Relaxed structures: P42/mnm TiO2(100) on Cmce FeSi2(201)

5 cells of TiO2(100) on 1 of FeSi2(201), with [012] along [010]; the film is strained by +4.7% and −0.7% in the plane and −2.4% along its normal. The learned potential PET-MAD placed the film on the substrate, for up to three pairs of terminations. DFT then relaxed up to 6 Å on each side of the interface, with the rest of the substrate held and the rest of the film rigid, and the same atoms of each slab alone.

The interface (44 Fe, 80 O, 88 Si and 40 Ti atoms), relaxed in r2SCAN+rVV10:
252
Lattice="7.6947 0 0 3.8474 9.1629 0 0 0 56" pbc="T T F"
Si 8.121 2.828 7.259
Si 4.29 2.927 7.388
Fe 7.711 4.967 7.688
Fe 2.405 1.948 8.149
Si 2.143 4.276 8.086
Si 5.611 8.914 8.279
Si 5.966 0.319 8.531
Si 5.617 4.952 8.531
Fe 6.203 2.743 8.571
Fe 7.715 8.722 9.127
Si 8.013 1.473 9.245
Si 3.513 6.104 9.202
Si 7.338 6.448 9.351
Si 4.247 1.79 9.498
Fe 3.864 8.341 9.614
Fe 9.186 5.185 10.108
Si 9.45 7.559 10.107
Si 2.123 2.942 10.216
Si 5.595 3.6 10.633
Si 5.962 8.173 10.575
Fe 5.321 5.963 10.651
Fe 7.704 2.804 11.133
Si 4.206 0.185 11.308
Si 3.487 4.773 11.32
Si 0.346 0.48 11.483
Si 7.358 5.083 11.493
Fe 3.859 2.451 11.703
Si 5.969 1.658 12.222
Fe 10.055 8.437 12.186
Si 9.433 6.226 12.255
Si 1.744 2.302 12.622
Fe 2.359 0.079 12.696
Si 5.953 6.85 12.683
Fe 3.847 6.074 13.187
Si 7.352 3.466 13.354
Si 8.037 8.03 13.381
Si 3.505 3.768 13.545
Si 4.19 8.332 13.572
Fe 7.695 5.725 13.739
Fe 5.332 2.545 14.239
Si 5.952 0.32 14.319
Si 5.59 4.936 14.265
Si 1.743 0.971 14.731
Si 9.799 5.586 14.677
Fe 1.485 3.362 14.757
Fe 3.847 0.182 15.257
Si 4.19 6.738 15.424
Si 7.352 2.139 15.451
Si 3.505 2.44 15.642
Si 8.037 7.039 15.615
Fe 3.847 8.996 15.809
Fe 6.21 5.816 16.31
Si 5.952 8.207 16.335
Si 5.59 3.592 16.39
Si 9.438 8.858 16.747
Si 2.105 4.242 16.801
Fe 10.057 6.634 16.827
Fe 7.695 3.453 17.328
Si 3.505 0.846 17.494
Si 4.19 5.41 17.522
Si 7.352 1.147 17.685
Si 8.037 5.712 17.712
Fe 3.847 3.104 17.879
Si 1.743 2.316 18.406
Fe 5.332 9.087 18.38
Si 5.952 6.863 18.46
Si 5.952 2.966 18.817
Fe 5.332 0.742 18.897
Si 9.438 7.513 18.871
Fe 3.847 6.725 19.398
Si 8.037 4.118 19.565
Si 7.352 8.682 19.592
Si 4.19 4.419 19.755
Si 11.2 8.983 19.782
Fe 7.695 6.376 19.949
Fe 2.362 3.196 20.45
Si 1.743 0.972 20.53
Si 9.799 5.587 20.476
Si 5.952 1.622 20.942
Si 5.59 6.238 20.887
Fe 6.21 4.013 20.967
Fe 3.847 0.833 21.468
Si 3.505 7.389 21.635
Si 8.037 2.79 21.662
Si 7.352 7.69 21.826
Si 4.19 3.092 21.853
Fe 7.695 0.484 22.02
Fe 9.18 6.467 22.52
Si 9.438 8.859 22.546
Si 2.105 4.243 22.6
Si 2.105 0.346 22.958
Si 5.59 4.893 23.012
Fe 5.332 7.285 23.038
Fe 7.695 4.105 23.538
Si 4.19 1.497 23.705
Si 3.505 6.062 23.732
Si 8.037 1.799 23.896
Si 7.352 6.363 23.923
Fe 3.847 3.756 24.09
Fe 6.205 0.585 24.577
Si 5.958 2.974 24.6
Si 9.437 7.518 24.668
Fe 2.356 1.399 25.124
Si 1.742 3.599 25.053
Si 5.965 8.179 25.07
Fe 3.85 7.38 25.557
Si 4.203 0.195 25.806
Si 7.389 4.737 25.827
Si 0.339 0.509 25.959
Si 3.483 5.052 25.997
Fe 7.726 7.035 26.144
Fe 5.327 3.852 26.6
Si 5.603 6.214 26.564
Si 5.947 1.651 26.734
Si 9.82 6.861 27.1
Si 1.741 2.274 27.247
Fe 9.193 4.662 27.336
Fe 3.863 1.502 27.691
Si 4.213 8.052 27.686
Si 7.319 3.368 28.019
Si 8.076 8.395 28.036
Si 3.538 3.722 28.134
Fe 7.656 1.067 28.186
Fe 6.246 7.117 28.509
Si 2.11 0.265 28.632
Si 5.556 4.921 28.689
Si 5.578 1.009 29.189
Fe 10.163 7.897 29.17
Si 9.745 5.625 29.494
Si 4.458 6.963 29.729
Fe 7.553 4.931 29.781
Si 7.921 7.2 30.09
O 5.398 1.412 30.875
O 7.633 3.37 30.93
O 2.625 5.104 31.079
O 4.886 6.736 31.311
O 7.35 8.337 31.273
Ti 8.556 4.689 32.007
Ti 6.376 2.776 32.149
Ti 4.109 0.846 32.24
Ti 3.217 6.412 32.411
Ti 5.665 8.164 32.388
O 2.272 0.798 32.79
O 4.549 2.613 32.895
O 6.805 4.451 33.009
O 9.096 6.33 32.964
O 3.784 8.157 32.953
O 7.29 1.662 33.3
O 1.911 3.488 33.279
O 8.852 9.017 33.445
O 4.192 5.348 33.497
O 6.503 7.154 33.557
Ti 1.33 1.945 34.321
Ti 3.546 3.63 34.313
Ti 6.8 0.083 34.42
Ti 5.957 5.397 34.486
Ti 8.312 7.344 34.496
O 0.814 0.23 35.214
O 3.069 2.017 35.21
O 10.032 7.565 35.244
O 5.351 3.85 35.282
O 7.697 5.731 35.286
O 8.063 2.99 35.624
O 5.784 1.143 35.672
O 2.661 4.809 35.659
O 4.993 6.634 35.706
O 7.326 8.472 35.692
Ti 4.049 0.916 36.618
Ti 6.357 2.749 36.618
Ti 8.666 4.582 36.618
Ti 3.279 6.414 36.618
Ti 5.588 8.247 36.618
O 2.331 0.691 37.532
O 4.639 2.524 37.532
O 6.948 4.357 37.532
O 9.256 6.189 37.532
O 3.87 8.022 37.532
O 7.333 1.607 37.941
O 1.947 3.44 37.941
O 4.255 5.272 37.941
O 6.563 7.105 37.941
O 8.872 8.937 37.941
Ti 6.742 -0.001 38.857
Ti 1.356 1.832 38.857
Ti 3.664 3.665 38.857
Ti 5.973 5.497 38.857
Ti 8.281 7.33 38.857
O 0.766 0.225 39.77
O 3.075 2.057 39.77
O 5.383 3.89 39.77
O 7.692 5.722 39.77
O 10 7.555 39.77
O 5.768 1.141 40.182
O 8.077 2.974 40.182
O 2.69 4.806 40.182
O 4.999 6.639 40.182
O 7.307 8.471 40.182
Ti 4.049 0.916 41.095
Ti 6.357 2.749 41.095
Ti 8.666 4.582 41.095
Ti 3.279 6.414 41.095
Ti 5.588 8.247 41.095
O 2.331 0.691 42.009
O 4.639 2.524 42.009
O 6.948 4.357 42.009
O 9.256 6.189 42.009
O 3.87 8.022 42.009
O 7.333 1.607 42.419
O 1.947 3.44 42.419
O 4.255 5.272 42.419
O 6.563 7.105 42.419
O 8.872 8.937 42.419
Ti 6.742 -0.001 43.334
Ti 1.356 1.832 43.334
Ti 3.664 3.665 43.334
Ti 5.973 5.497 43.334
Ti 8.281 7.33 43.334
O 0.723 0.279 44.265
O 3.031 2.111 44.265
O 5.34 3.944 44.265
O 7.648 5.777 44.265
O 9.957 7.609 44.265
O 5.731 1.193 44.668
O 8.039 3.026 44.668
O 2.653 4.859 44.668
O 4.961 6.691 44.668
O 7.27 8.524 44.668
Ti 4.088 0.896 45.592
Ti 6.397 2.729 45.592
Ti 8.705 4.561 45.592
Ti 3.319 6.394 45.592
Ti 5.627 8.226 45.592
O 2.276 0.761 46.504
O 4.585 2.594 46.504
O 6.893 4.426 46.504
O 9.202 6.259 46.504
O 3.815 8.092 46.504
O 7.184 1.761 46.964
O 1.798 3.594 46.964
O 4.106 5.426 46.964
O 6.415 7.259 46.964
O 8.723 9.092 46.964
Ti 1.428 1.767 47.775
Ti 3.736 3.6 47.775
Ti 6.045 5.433 47.775
Ti 8.353 7.265 47.775
Ti 10.662 9.098 47.775
O 0.541 0.495 48.776
O 2.849 2.328 48.776
O 5.158 4.16 48.776
O 7.466 5.993 48.776
O 9.774 7.826 48.776

The strained slab of P42/mnm TiO2(100) alone (80 O and 40 Ti atoms), relaxed in r2SCAN+rVV10:
120
Lattice="7.6947 0 0 3.8474 9.1629 0 0 0 30.72" pbc="T T F"
O 5.555 1.403 6.559
O 7.863 3.235 6.559
O 2.477 5.067 6.559
O 4.785 6.9 6.559
O 7.094 8.732 6.559
Ti 4.137 0.837 7.56
Ti 6.446 2.67 7.559
Ti 8.754 4.503 7.56
Ti 3.367 6.335 7.559
Ti 5.676 8.168 7.56
O 2.208 0.819 8.386
O 4.516 2.651 8.386
O 6.825 4.484 8.386
O 9.133 6.316 8.386
O 3.747 8.149 8.386
O 7.295 1.657 8.835
O 1.909 3.49 8.835
O 4.217 5.322 8.835
O 6.525 7.155 8.835
O 8.834 8.988 8.835
Ti 1.408 1.796 9.746
Ti 3.716 3.63 9.745
Ti 6.024 5.462 9.745
Ti 8.333 7.294 9.746
Ti 10.641 9.128 9.744
O 0.745 0.259 10.674
O 3.054 2.091 10.674
O 5.362 3.924 10.674
O 7.67 5.756 10.674
O 9.979 7.589 10.674
O 5.742 1.173 11.072
O 8.051 3.006 11.073
O 2.664 4.838 11.072
O 4.973 6.671 11.072
O 7.282 8.504 11.072
Ti 4.062 0.9 12.002
Ti 6.371 2.732 12.002
Ti 8.679 4.565 12.002
Ti 3.293 6.397 12.002
Ti 5.601 8.23 12.002
O 2.344 0.675 12.916
O 4.653 2.507 12.916
O 6.961 4.34 12.916
O 9.27 6.173 12.916
O 3.883 8.005 12.916
O 7.346 1.59 13.326
O 1.96 3.423 13.326
O 4.268 5.256 13.326
O 6.577 7.088 13.326
O 8.885 8.921 13.326
Ti 1.369 1.815 14.241
Ti 3.678 3.648 14.241
Ti 5.986 5.481 14.241
Ti 8.294 7.313 14.241
Ti 10.603 9.146 14.241
O 0.78 0.208 15.154
O 3.088 2.041 15.154
O 5.397 3.873 15.154
O 7.705 5.706 15.154
O 10.014 7.538 15.154
O 5.782 1.124 15.566
O 8.09 2.957 15.566
O 2.704 4.79 15.566
O 5.012 6.622 15.566
O 7.321 8.455 15.566
Ti 4.062 0.9 16.48
Ti 6.371 2.732 16.48
Ti 8.679 4.565 16.48
Ti 3.293 6.397 16.48
Ti 5.601 8.23 16.48
O 2.344 0.675 17.394
O 4.653 2.507 17.394
O 6.961 4.34 17.394
O 9.27 6.173 17.394
O 3.883 8.005 17.394
O 7.346 1.59 17.803
O 1.96 3.423 17.803
O 4.268 5.256 17.803
O 6.577 7.088 17.803
O 8.885 8.921 17.803
Ti 1.369 1.815 18.718
Ti 3.678 3.648 18.718
Ti 5.986 5.481 18.718
Ti 8.294 7.313 18.718
Ti 10.603 9.146 18.718
O 0.736 0.262 19.649
O 3.045 2.095 19.649
O 5.353 3.927 19.649
O 7.662 5.76 19.649
O 9.97 7.593 19.649
O 5.744 1.177 20.052
O 8.052 3.009 20.052
O 2.666 4.842 20.052
O 4.974 6.674 20.052
O 7.283 8.507 20.052
Ti 4.102 0.879 20.976
Ti 6.41 2.712 20.976
Ti 8.719 4.545 20.976
Ti 3.332 6.377 20.976
Ti 5.641 8.21 20.976
O 2.29 0.745 21.888
O 4.598 2.577 21.888
O 6.907 4.41 21.888
O 9.215 6.242 21.888
O 3.829 8.075 21.888
O 7.198 1.745 22.348
O 1.811 3.577 22.348
O 4.12 5.41 22.348
O 6.428 7.242 22.348
O 8.736 9.075 22.348
Ti 1.441 1.751 23.16
Ti 3.75 3.583 23.16
Ti 6.058 5.416 23.16
Ti 8.367 7.248 23.16
Ti 10.675 9.081 23.16
O 0.554 0.479 24.16
O 2.863 2.311 24.16
O 5.171 4.144 24.16
O 7.479 5.976 24.16
O 9.788 7.809 24.16

The interface (44 Fe, 80 O, 88 Si and 40 Ti atoms), relaxed in r2SCAN+rVV10:
252
Lattice="7.6947 0 0 3.8474 9.1629 0 0 0 56" pbc="T T F"
Si 8.107 2.829 7.391
Si 7.86 7.175 7.485
Fe 7.649 5.029 7.878
Fe 2.342 1.921 8.288
Si 2.087 4.271 8.259
Si 5.58 8.918 8.406
Si 5.994 0.366 8.737
Si 5.561 4.894 8.704
Fe 6.281 2.698 8.798
Fe 7.719 8.67 9.171
Si 3.512 6.077 9.345
Si 8.064 1.485 9.408
Si 4.237 1.86 9.507
Si 7.289 6.373 9.637
Fe 3.876 8.324 9.77
Fe 9.162 5.176 10.297
Si 9.458 7.549 10.27
Si 2.139 2.937 10.351
Si 5.965 8.184 10.729
Si 5.572 3.582 10.784
Fe 5.318 5.972 10.829
Fe 7.699 2.802 11.288
Si 4.21 0.218 11.413
Si 3.478 4.769 11.475
Si 0.347 0.485 11.634
Si 7.341 5.057 11.696
Fe 3.848 2.452 11.848
Fe 10.053 8.444 12.323
Si 5.963 1.661 12.369
Si 9.428 6.228 12.417
Fe 2.366 0.082 12.835
Si 1.743 2.306 12.766
Si 5.954 6.86 12.843
Fe 3.847 6.074 13.339
Si 7.352 3.466 13.506
Si 8.037 8.03 13.533
Si 3.505 3.768 13.697
Si 4.19 8.332 13.724
Fe 7.695 5.725 13.891
Fe 5.332 2.545 14.391
Si 5.59 4.936 14.417
Si 5.952 0.32 14.472
Si 9.799 5.586 14.829
Si 1.743 0.971 14.883
Fe 1.485 3.362 14.909
Fe 3.847 0.182 15.409
Si 7.352 2.139 15.603
Si 4.19 6.738 15.576
Si 3.505 2.44 15.794
Si 8.037 7.039 15.767
Fe 3.847 8.996 15.961
Si 5.59 3.592 16.542
Fe 6.21 5.816 16.462
Si 5.952 8.207 16.487
Si 9.438 8.858 16.899
Si 2.105 4.242 16.953
Fe 10.057 6.634 16.979
Fe 7.695 3.453 17.48
Si 3.505 0.846 17.646
Si 4.19 5.41 17.674
Si 7.352 1.147 17.837
Si 8.037 5.712 17.864
Fe 3.847 3.104 18.031
Fe 5.332 9.087 18.532
Si 1.743 2.316 18.558
Si 5.952 6.863 18.612
Fe 5.332 0.742 19.049
Si 5.952 2.966 18.969
Si 9.438 7.513 19.023
Fe 3.847 6.725 19.55
Si 8.037 4.118 19.717
Si 7.352 8.682 19.744
Si 4.19 4.419 19.907
Si 11.2 8.983 19.934
Fe 7.695 6.376 20.101
Fe 2.362 3.196 20.602
Si 9.799 5.587 20.628
Si 1.743 0.972 20.682
Si 5.59 6.238 21.039
Si 5.952 1.622 21.094
Fe 6.21 4.013 21.119
Fe 3.847 0.833 21.62
Si 8.037 2.79 21.814
Si 3.505 7.389 21.787
Si 4.19 3.092 22.005
Si 7.352 7.69 21.978
Fe 7.695 0.484 22.172
Fe 9.18 6.467 22.672
Si 9.438 8.859 22.698
Si 2.105 4.243 22.752
Si 2.105 0.346 23.11
Si 5.59 4.893 23.164
Fe 5.332 7.285 23.19
Fe 7.695 4.105 23.69
Si 4.19 1.497 23.857
Si 3.505 6.062 23.884
Si 8.037 1.799 24.048
Si 7.352 6.363 24.075
Fe 3.847 3.756 24.242
Fe 6.215 0.573 24.746
Si 5.955 2.966 24.758
Si 9.44 7.514 24.824
Si 1.742 3.619 25.175
Si 5.947 8.162 25.23
Fe 2.352 1.391 25.252
Fe 3.846 7.38 25.767
Si 4.189 0.171 25.935
Si 7.35 4.768 25.924
Si 3.498 5.059 26.132
Si 0.344 0.461 26.177
Fe 7.687 7.029 26.316
Fe 5.338 3.857 26.776
Si 5.955 1.638 26.89
Si 5.577 6.26 26.867
Si 9.799 6.895 27.25
Si 1.762 2.285 27.296
Fe 9.172 4.657 27.322
Fe 3.833 1.487 27.758
Si 7.333 3.424 28.032
Si 4.164 7.983 28.064
Si 8.028 8.382 28.182
Si 3.545 3.699 28.291
Fe 7.69 1.168 28.466
Si 2.115 0.321 28.806
Si 5.614 4.864 28.897
Fe 6.196 7.134 28.962
Si 5.443 1.004 29.275
Si 9.901 5.527 29.345
Fe 10.018 7.953 29.344
Fe 7.728 4.811 29.802
Si 8.344 2.449 30.138
Si 8.176 6.972 30.078
O 4.908 1.317 30.88
O 5.241 6.814 30.885
O 2.115 2.558 30.977
O 10.618 8.469 31.114
O 7.527 3.493 31.182
Ti 6.659 6.206 32.042
Ti 3.682 2.368 32.116
Ti 4.393 7.904 32.103
Ti 9.064 4.275 32.169
Ti 6.097 0.612 32.332
O 3.23 4.088 32.719
O 7.901 0.544 32.894
O 8.514 5.899 32.873
O 6.278 7.827 32.91
O 5.446 2.291 33.018
O 5.827 4.983 33.249
O 2.834 1.333 33.323
O 3.509 6.804 33.287
O 8.93 8.642 33.332
O 8.233 3.211 33.502
Ti 6.411 3.398 34.31
Ti 4.177 5.19 34.303
Ti 9.5 6.968 34.334
Ti 1.006 1.579 34.387
Ti 7.167 8.838 34.352
O 2.374 5.359 35.138
O 7.01 1.729 35.207
O 4.671 3.602 35.206
O 7.785 7.235 35.183
O 5.486 9.082 35.2
O 4.327 0.83 35.597
O 2.025 2.647 35.634
O 7.373 4.508 35.624
O 5.086 6.336 35.562
O 10.472 8.135 35.585
Ti 6.033 0.596 36.547
Ti 3.725 2.429 36.547
Ti 9.111 4.261 36.547
Ti 6.803 6.094 36.547
Ti 4.494 7.927 36.547
O 7.751 0.371 37.461
O 5.443 2.204 37.461
O 3.135 4.037 37.461
O 8.521 5.869 37.461
O 6.212 7.702 37.461
O 2.749 1.287 37.87
O 8.136 3.12 37.87
O 5.827 4.952 37.87
O 3.519 6.785 37.87
O 8.905 8.617 37.87
Ti 1.032 1.512 38.786
Ti 6.418 3.345 38.786
Ti 4.11 5.177 38.786
Ti 9.496 7.01 38.786
Ti 7.188 8.842 38.786
O 7.007 1.737 39.699
O 4.699 3.57 39.699
O 2.39 5.402 39.699
O 7.777 7.235 39.699
O 5.468 9.068 39.699
O 4.314 0.821 40.111
O 2.006 2.654 40.111
O 7.392 4.486 40.111
O 5.083 6.319 40.111
O 10.47 8.151 40.111
Ti 6.033 0.596 41.024
Ti 3.725 2.429 41.024
Ti 9.111 4.261 41.024
Ti 6.803 6.094 41.024
Ti 4.494 7.927 41.024
O 7.751 0.371 41.938
O 5.443 2.204 41.938
O 3.135 4.037 41.938
O 8.521 5.869 41.938
O 6.212 7.702 41.938
O 2.749 1.287 42.348
O 8.136 3.12 42.348
O 5.827 4.952 42.348
O 3.519 6.785 42.348
O 8.905 8.617 42.348
Ti 1.032 1.512 43.263
Ti 6.418 3.345 43.263
Ti 4.11 5.177 43.263
Ti 9.496 7.01 43.263
Ti 7.188 8.842 43.263
O 7.051 1.791 44.194
O 4.742 3.624 44.194
O 2.434 5.457 44.194
O 7.82 7.289 44.194
O 5.512 9.122 44.194
O 4.352 0.873 44.597
O 2.043 2.706 44.597
O 7.429 4.538 44.597
O 5.121 6.371 44.597
O 10.507 8.204 44.597
Ti 5.994 0.576 45.52
Ti 3.686 2.409 45.52
Ti 9.072 4.241 45.52
Ti 6.763 6.074 45.52
Ti 4.455 7.906 45.52
O 7.806 0.441 46.432
O 5.497 2.274 46.432
O 3.189 4.106 46.432
O 8.575 5.939 46.432
O 6.267 7.772 46.432
O 2.898 1.441 46.893
O 8.284 3.274 46.893
O 5.976 5.106 46.893
O 3.668 6.939 46.893
O 9.054 8.772 46.893
Ti 0.96 1.447 47.704
Ti 6.346 3.28 47.704
Ti 4.037 5.112 47.704
Ti 9.424 6.945 47.704
Ti 7.115 8.778 47.704
O 1.847 0.175 48.705
O 7.233 2.008 48.705
O 4.925 3.84 48.705
O 2.616 5.673 48.705
O 8.002 7.505 48.705

The interface (44 Fe, 80 O, 88 Si and 40 Ti atoms), relaxed in r2SCAN+rVV10:
252
Lattice="7.6947 0 0 3.8474 9.1629 0 0 0 56" pbc="T T F"
Si 5.837 5.832 7.411
Si 9.46 6.239 7.597
Fe 9.273 8.515 7.701
Fe 3.8 5.427 8.185
Si 7.451 7.404 8.234
Si 8.042 2.841 8.354
Si 4.183 3.132 8.415
Si 3.594 7.711 8.446
Fe 7.625 5.093 8.667
Si 2.07 4.297 9.141
Fe 2.318 1.945 9.205
Si 5.545 8.93 9.225
Si 5.989 0.319 9.607
Si 5.542 4.9 9.617
Fe 6.163 2.693 9.654
Fe 7.675 8.689 10.149
Si 3.477 6.099 10.336
Si 8.005 1.498 10.379
Si 4.186 1.789 10.508
Si 7.331 6.386 10.514
Fe 3.844 8.334 10.763
Fe 9.169 5.183 11.245
Si 9.424 7.57 11.245
Si 2.103 2.956 11.285
Si 5.949 8.197 11.64
Si 5.592 3.563 11.704
Fe 5.329 5.963 11.734
Fe 7.696 2.8 12.257
Si 4.188 0.2 12.387
Si 3.504 4.759 12.422
Si 0.349 0.499 12.604
Si 7.345 5.058 12.616
Fe 3.845 2.452 12.778
Si 5.952 1.665 13.297
Fe 10.057 8.436 13.272
Si 9.438 6.212 13.352
Si 1.743 2.315 13.709
Fe 2.362 0.091 13.789
Si 5.952 6.862 13.763
Fe 3.847 6.074 14.29
Si 7.352 3.466 14.457
Si 8.037 8.03 14.484
Si 3.505 3.768 14.647
Si 4.19 8.332 14.674
Fe 7.695 5.725 14.841
Fe 5.332 2.545 15.342
Si 5.952 0.32 15.422
Si 5.59 4.936 15.368
Si 1.743 0.971 15.833
Si 9.799 5.586 15.779
Fe 1.485 3.362 15.859
Fe 3.847 0.182 16.36
Si 4.19 6.738 16.527
Si 7.352 2.139 16.554
Si 3.505 2.44 16.744
Si 8.037 7.039 16.717
Fe 3.847 8.996 16.911
Fe 6.21 5.816 17.412
Si 5.952 8.207 17.438
Si 5.59 3.592 17.492
Si 9.438 8.858 17.849
Si 2.105 4.242 17.904
Fe 10.057 6.634 17.929
Fe 7.695 3.453 18.43
Si 3.505 0.846 18.597
Si 4.19 5.41 18.624
Si 7.352 1.147 18.788
Si 8.037 5.712 18.815
Fe 3.847 3.104 18.982
Si 1.743 2.316 19.508
Fe 5.332 9.087 19.482
Si 5.952 6.863 19.562
Si 5.952 2.966 19.919
Fe 5.332 0.742 20
Si 9.438 7.513 19.974
Fe 3.847 6.725 20.5
Si 8.037 4.118 20.667
Si 7.352 8.682 20.694
Si 4.19 4.419 20.858
Si 11.2 8.983 20.885
Fe 7.695 6.376 21.052
Si 1.743 0.972 21.632
Fe 2.362 3.196 21.552
Si 9.799 5.587 21.578
Si 5.952 1.622 22.044
Si 5.59 6.238 21.99
Fe 6.21 4.013 22.07
Fe 3.847 0.833 22.57
Si 3.505 7.389 22.737
Si 8.037 2.79 22.764
Si 7.352 7.69 22.928
Si 4.19 3.092 22.955
Fe 7.695 0.484 23.122
Fe 9.18 6.467 23.623
Si 9.438 8.859 23.648
Si 2.105 4.243 23.703
Si 2.105 0.346 24.06
Si 5.59 4.893 24.114
Fe 5.332 7.285 24.14
Fe 7.695 4.117 24.638
Si 4.194 1.488 24.81
Si 3.5 6.047 24.81
Si 8.047 1.809 25.002
Si 7.358 6.367 25.047
Fe 3.841 3.744 25.179
Fe 6.224 0.579 25.677
Si 5.954 2.987 25.702
Si 9.434 7.525 25.778
Si 1.734 3.604 26.142
Fe 2.379 1.391 26.219
Si 5.973 8.158 26.195
Fe 3.861 7.376 26.621
Si 4.207 0.186 26.948
Si 7.339 4.763 26.911
Si 0.381 0.464 27.084
Si 3.529 5.041 27.054
Fe 7.72 7.069 27.357
Fe 5.348 3.842 27.733
Si 5.992 1.599 27.751
Si 5.553 6.195 27.769
Si 9.857 6.744 28.116
Fe 9.172 4.626 28.222
Si 1.769 2.318 28.322
Fe 3.925 1.552 28.805
Si 4.127 7.968 28.871
Si 7.307 3.496 29.056
Si 3.508 3.838 29.209
Fe 7.717 1.069 29.288
Si 7.995 8.431 29.272
Fe 6.117 7.261 29.634
Si 2.116 0.337 29.715
Si 5.686 2.08 30.097
O 3.735 4.361 30.835
O 8.748 8.041 30.755
O 6 6.061 30.913
O 6.648 0.971 31.017
O 1.32 2.902 31.25
Ti 7.523 6.784 31.919
Ti 0.73 1.334 32.008
Ti 2.906 3.11 32.093
Ti 5.331 4.866 32.154
Ti 9.946 8.509 32.181
O 4.057 8.654 32.695
O 2.513 1.331 32.765
O 4.819 3.132 32.797
O 7.136 5.01 32.816
O 9.395 6.817 32.802
O 4.347 5.96 33.245
O 6.676 7.824 33.153
O 5.139 0.448 33.27
O 7.416 2.309 33.314
O 2.101 4.162 33.362
Ti 3.376 0.3 34.243
Ti 5.702 2.136 34.239
Ti 7.973 3.957 34.237
Ti 4.927 7.612 34.199
Ti 2.568 5.815 34.269
O 1.648 0.069 35.059
O 3.94 1.899 35.09
O 6.262 3.75 35.112
O 8.581 5.578 35.129
O 3.214 7.449 35.07
O 6.652 0.989 35.529
O 1.273 2.817 35.525
O 3.589 4.674 35.533
O 5.897 6.494 35.48
O 8.195 8.315 35.498
Ti 0.677 1.229 36.455
Ti 2.985 3.061 36.455
Ti 5.293 4.894 36.455
Ti 7.602 6.727 36.455
Ti 9.91 8.559 36.455
O 2.395 1.454 37.369
O 4.703 3.286 37.369
O 7.011 5.119 37.369
O 9.32 6.952 37.369
O 3.933 8.784 37.369
O 5.087 0.538 37.778
O 7.396 2.371 37.778
O 2.01 4.203 37.778
O 4.318 6.036 37.778
O 6.626 7.869 37.778
Ti 3.37 0.313 38.694
Ti 5.678 2.146 38.694
Ti 7.987 3.978 38.694
Ti 2.6 5.811 38.694
Ti 4.909 7.644 38.694
O 1.651 0.088 39.607
O 3.959 1.921 39.607
O 6.267 3.753 39.607
O 8.576 5.586 39.607
O 3.19 7.418 39.607
O 6.652 1.004 40.019
O 1.266 2.837 40.019
O 3.574 4.669 40.019
O 5.882 6.502 40.019
O 8.191 8.335 40.019
Ti 0.677 1.229 40.932
Ti 2.985 3.061 40.932
Ti 5.293 4.894 40.932
Ti 7.602 6.727 40.932
Ti 9.91 8.559 40.932
O 2.395 1.454 41.846
O 4.703 3.286 41.846
O 7.011 5.119 41.846
O 9.32 6.952 41.846
O 3.933 8.784 41.846
O 5.087 0.538 42.256
O 7.396 2.371 42.256
O 2.01 4.203 42.256
O 4.318 6.036 42.256
O 6.626 7.869 42.256
Ti 3.37 0.313 43.171
Ti 5.678 2.146 43.171
Ti 7.987 3.978 43.171
Ti 2.6 5.811 43.171
Ti 4.909 7.644 43.171
O 1.694 0.034 44.102
O 4.002 1.866 44.102
O 6.311 3.699 44.102
O 8.619 5.532 44.102
O 3.233 7.364 44.102
O 6.69 0.952 44.505
O 1.303 2.784 44.505
O 3.612 4.617 44.505
O 5.92 6.45 44.505
O 8.229 8.282 44.505
Ti 0.637 1.249 45.428
Ti 2.946 3.082 45.428
Ti 5.254 4.914 45.428
Ti 7.563 6.747 45.428
Ti 9.871 8.579 45.428
O 2.449 1.384 46.34
O 4.757 3.216 46.34
O 7.066 5.049 46.34
O 9.374 6.882 46.34
O 3.988 8.714 46.34
O 5.236 0.384 46.801
O 7.545 2.216 46.801
O 2.158 4.049 46.801
O 4.467 5.882 46.801
O 6.775 7.714 46.801
Ti 3.298 0.378 47.612
Ti 5.606 2.211 47.612
Ti 7.915 4.043 47.612
Ti 2.528 5.876 47.612
Ti 4.837 7.708 47.612
O 4.185 1.65 48.613
O 6.493 3.483 48.613
O 8.802 5.315 48.613
O 3.415 7.148 48.613
O 5.724 8.98 48.613
